Relaxed point defects in FePd (P4/nmm)

Each is one defect in a periodic cell, named by the atoms that it adds and removes. Nearby atoms may have rearranged, and its site needn't be the most stable one. Unless it was free, the lattice is the bulk crystal's, which may come from another functional.

One Fe vacancy (Fe31Pd32, net moment 105.2 μB), relaxed in r2SCAN:
63
Lattice="-5.7219 -5.7219 6.7076 -5.7219 5.7219 6.7076 -22.8875 0 13.4152" pbc="T T T"
Pd -5.007 -2.168 4.368
Pd -5.007 0.715 4.35
Fe -9.304 -0.71 5.94
Fe -6.443 -0.714 5.932
Fe -6.443 2.144 5.932
Fe -6.411 -3.602 6.001
Fe -7.864 -2.15 7.456
Fe -10.729 0.715 7.462
Fe -7.867 0.715 7.458
Fe -7.864 3.58 7.456
Pd -9.298 -3.569 9.058
Pd -12.159 -0.715 9.053
Pd -9.299 -0.715 9.053
Pd -12.159 2.145 9.053
Pd -9.299 2.145 9.053
Pd -9.298 5 9.058
Pd -13.608 -5.007 11.033
Pd -16.45 -2.164 11.033
Pd -13.59 -2.146 11.057
Pd -10.729 -2.123 11.076
Pd -16.45 0.715 11.058
Pd -13.567 0.715 11.076
Pd -10.729 0.715 11.075
Pd -13.59 3.576 11.057
Fe -17.875 -3.582 12.648
Fe -15.025 -3.582 12.648
Fe -17.879 -0.721 12.64
Fe -15.021 -0.721 12.64
Fe -17.879 2.151 12.64
Fe -15.021 2.151 12.64
Fe -20.768 -0.689 12.709
Fe -12.133 -0.689 12.709
Fe -19.315 -2.142 14.164
Fe -16.45 -2.145 14.166
Fe -19.284 0.715 14.166
Fe -16.45 0.715 14.164
Fe -13.617 0.715 14.166
Fe -19.315 3.572 14.164
Fe -16.45 3.576 14.166
Pd -23.562 -0.675 15.686
Pd -20.782 -0.675 15.686
Pd -23.562 2.105 15.686
Pd -20.782 2.105 15.686
Pd -20.735 -3.576 15.766
Pd -17.881 -0.722 15.766
Pd -17.881 2.152 15.766
Pd -20.735 5.007 15.766
Pd -22.172 -2.127 17.741
Pd -25.015 0.715 17.741
Pd -22.172 0.715 17.731
Pd -25.056 -5.007 17.783
Pd -25.033 -2.145 17.764
Pd -25.033 3.576 17.764
Fe -26.458 -0.714 19.347
Fe -26.458 2.144 19.347
Fe -26.49 -3.602 19.417
Fe -23.597 -0.71 19.355
Fe -27.894 -2.118 20.874
Fe -27.894 0.715 20.872
Fe -25.034 0.715 20.873
Fe -27.894 3.549 20.874
Pd -29.331 -0.715 22.473
Pd -29.331 2.146 22.473
